Relaxed point defects in AgAsO3 (P-1)

Each is one defect in a periodic cell, named by the atoms that it adds and removes. Nearby atoms may have rearranged, and its site needn't be the most stable one. Unless it was free, the lattice is the bulk crystal's, which may come from another functional.

One O vacancy (Ag18As18O53), relaxed in r2SCAN:
89
Lattice="-7.3105 -0.0701 -8.3035 -1.8154 7.5078 8.3511 2.0219 21.9896 8.8827" pbc="T T T"
O -6.399 1.5 -6.679
As -6.979 2.779 -5.619
O -6.708 7.19 -4.725
O -5.828 3.142 -4.483
Ag -5.288 5.352 -3.903
Ag -7.008 7.015 -2.24
O -6.164 9.185 -1.477
O -2.724 5.75 -1.34
O -1.928 3.214 -1.208
O -6.083 5.146 -1.074
O -3.718 10.509 -1.012
O -3.881 7.915 -0.45
As -4.914 9.356 -0.412
O -5.58 15.231 -0.277
As -6.148 5.397 0.568
O -7.159 6.838 0.693
As -7.739 12.701 0.881
O -5.166 9.618 1.192
O -6.822 16.977 1.34
O 0.205 4.108 1.467
O -4.795 5.553 1.493
O -0.84 8.836 1.75
O -3.433 18.695 1.767
O -6.489 12.899 1.946
O -2.63 16.171 1.927
Ag -2.842 4.246 2.146
As -0.502 7.216 2.336
Ag -4.464 11.582 2.327
Ag -3.993 7.707 2.418
As -2.249 14.558 2.535
Ag -6.268 18.91 2.53
O -1.921 6.413 2.579
Ag -5.719 15.092 2.576
As -1.427 10.122 2.815
O -3.67 13.761 2.775
As -4.028 21.854 2.76
As -3.217 17.446 3.001
O -5.451 21.082 3.048
O -2.978 9.805 3.256
O -4.742 17.104 3.509
O -1.118 14.649 3.745
O -0.253 10.464 3.926
O -2.824 21.894 3.9
O -2.019 17.841 4.063
Ag -5.539 9.414 4.173
Ag -7.306 16.712 4.348
Ag 0.199 12.709 4.599
Ag -1.433 20.022 4.729
O -5.058 11.641 4.82
O -4.234 7.532 4.999
O -6.84 18.95 5.015
O -6.009 14.819 5.215
O -2.356 12.35 5.506
O -4.106 19.574 5.668
O -1.661 8.348 5.918
As -3.902 12 5.945
As -5.659 19.284 6.121
As -3.071 7.518 6.19
O -3.446 15.676 6.21
Ag -1.357 14.398 6.343
O -5.168 22.947 6.334
Ag -0.872 10.535 6.409
As -4.873 14.89 6.426
Ag -3.093 21.639 6.475
Ag -2.545 17.867 6.575
As -6.605 22.178 6.604
Ag -4.428 25.055 6.875
O -0.572 16.551 7.035
O -6.227 20.564 7.198
O -2.334 23.841 7.22
O -7.205 25.315 7.413
O -0.181 12.48 7.589
O -1.945 19.838 7.765
As 0.734 16.79 8.032
O -0.008 22.587 8.213
As -1.063 23.998 8.266
O -1.489 14.193 9.219
As -2.204 20.092 9.367
O -3.268 21.509 9.408
O -1.311 24.255 9.872
O -3.374 18.897 9.953
O -0.969 20.282 10.448
Ag -0.19 22.469 11.174
O 0.808 24.559 12.047
Ag -1.792 24.11 12.908
O -1.268 26.309 13.48
O -0.431 22.169 13.702
As 0.089 26.681 14.408
O -0.672 27.909 15.592
